Relaxed point defects in SnCa3Te4 (Cmmm)

Each is one defect in a periodic cell, named by the atoms that it adds and removes. Nearby atoms may have rearranged, and its site needn't be the most stable one. Unless it was free, the lattice is the bulk crystal's, which may come from another functional.

Na in place of one Ca atom (Ca17NaSn6Te24, charge +1), relaxed in r2SCAN:
48
Lattice="-6.4007 4.5307 -9.0341 6.4007 4.5307 -9.0341 0 -9.0614 -9.0341" pbc="T T T"
Sn 0.048 0.011 -22.624
Te 0.019 2.187 -20.362
Ca -3.193 -2.257 -20.296
Ca 3.205 -2.259 -20.311
Te -0.001 -2.192 -20.289
Ca -0.01 -4.522 -18.062
Te -3.175 0.023 -18.078
Te 3.209 0.006 -18.055
Ca 0.012 4.509 -18.089
Sn -6.345 -4.509 -17.989
Sn -0.028 -0.015 -17.996
Na -3.195 -2.267 -15.795
Ca 3.206 -2.259 -15.791
Te 6.372 -2.295 -15.812
Te 0.049 -2.25 -15.784
Ca -3.199 2.251 -15.802
Te 0.004 2.28 -15.786
Ca 3.215 2.269 -15.799
Te 0.015 6.797 -15.829
Sn -0.037 -0.014 -13.595
Te -3.21 -4.565 -13.514
Ca -0.016 -4.525 -13.513
Te 3.218 -4.545 -13.54
Ca -6.368 -0.001 -13.521
Te -3.16 0.034 -13.503
Te 3.193 0.018 -13.52
Te -3.182 4.541 -13.537
Ca 0.005 4.541 -13.513
Te 3.194 4.53 -13.532
Ca -3.185 -2.274 -11.301
Ca 3.209 -2.273 -11.284
Te 0.003 -2.205 -11.315
Te 0.014 2.208 -11.322
Ca -3.186 2.265 -11.277
Ca 3.206 2.265 -11.278
Te 0.014 -6.884 -11.222
Te -6.395 2.359 -11.203
Ca 0.034 -4.531 -9.049
Te -3.204 -0.015 -9.022
Sn 0.003 -0.009 -9.001
Te 3.225 -0.003 -9.027
Te -3.249 4.505 -9.049
Te 3.258 4.52 -9.031
Te 0.009 -2.313 -6.755
Ca -3.178 2.27 -6.757
Te 0.009 2.311 -6.771
Ca 3.199 2.252 -6.761
Sn 0.013 0.003 -4.534

Na in place of one Ca atom (Ca17NaSn6Te24, atomic moments summing to 0.6 μB), relaxed in r2SCAN:
48
Lattice="-6.4007 4.5307 -9.0341 6.4007 4.5307 -9.0341 0 -9.0614 -9.0341" pbc="T T T"
Sn 0.043 0.028 -22.607
Te 0.01 2.26 -20.369
Ca -3.191 -2.252 -20.308
Te -0.004 -2.251 -20.332
Ca 3.195 -2.255 -20.324
Ca -0.017 -4.514 -18.058
Te -3.197 0.029 -18.097
Te 3.221 0.007 -18.07
Ca 0.006 4.519 -18.084
Sn -6.35 -4.497 -18.02
Sn -0.033 -0.019 -18.041
Na -3.186 -2.253 -15.802
Te 0.04 -2.253 -15.81
Ca 3.197 -2.254 -15.809
Te 6.372 -2.29 -15.831
Ca -3.195 2.243 -15.817
Te 0.005 2.284 -15.816
Ca 3.207 2.262 -15.818
Te 0.006 6.807 -15.834
Te 3.199 -4.538 -13.555
Ca -6.372 0.003 -13.553
Sn -0.036 -0.022 -13.589
Te -3.19 4.539 -13.557
Te 3.195 4.53 -13.555
Te -3.203 -4.558 -13.528
Ca -0.016 -4.511 -13.549
Te -3.186 0.035 -13.524
Te 3.212 0.013 -13.544
Ca 0.001 4.529 -13.546
Ca -3.193 -2.267 -11.316
Ca 3.204 -2.268 -11.297
Te -0.002 -2.249 -11.305
Ca -3.188 2.268 -11.295
Te 0.008 2.263 -11.294
Ca 3.197 2.265 -11.295
Te 0.01 -6.843 -11.249
Te -6.399 2.316 -11.238
Te -3.244 4.512 -9.06
Ca 0.027 -4.525 -9.043
Te -3.204 -0.002 -9.031
Sn 0 0 -9.037
Te 3.213 0.006 -9.034
Te 3.239 4.526 -9.041
Te 0.005 -2.284 -6.77
Ca -3.189 2.285 -6.771
Te 0.004 2.289 -6.774
Ca 3.196 2.264 -6.773
Sn 0.01 -0.002 -4.53
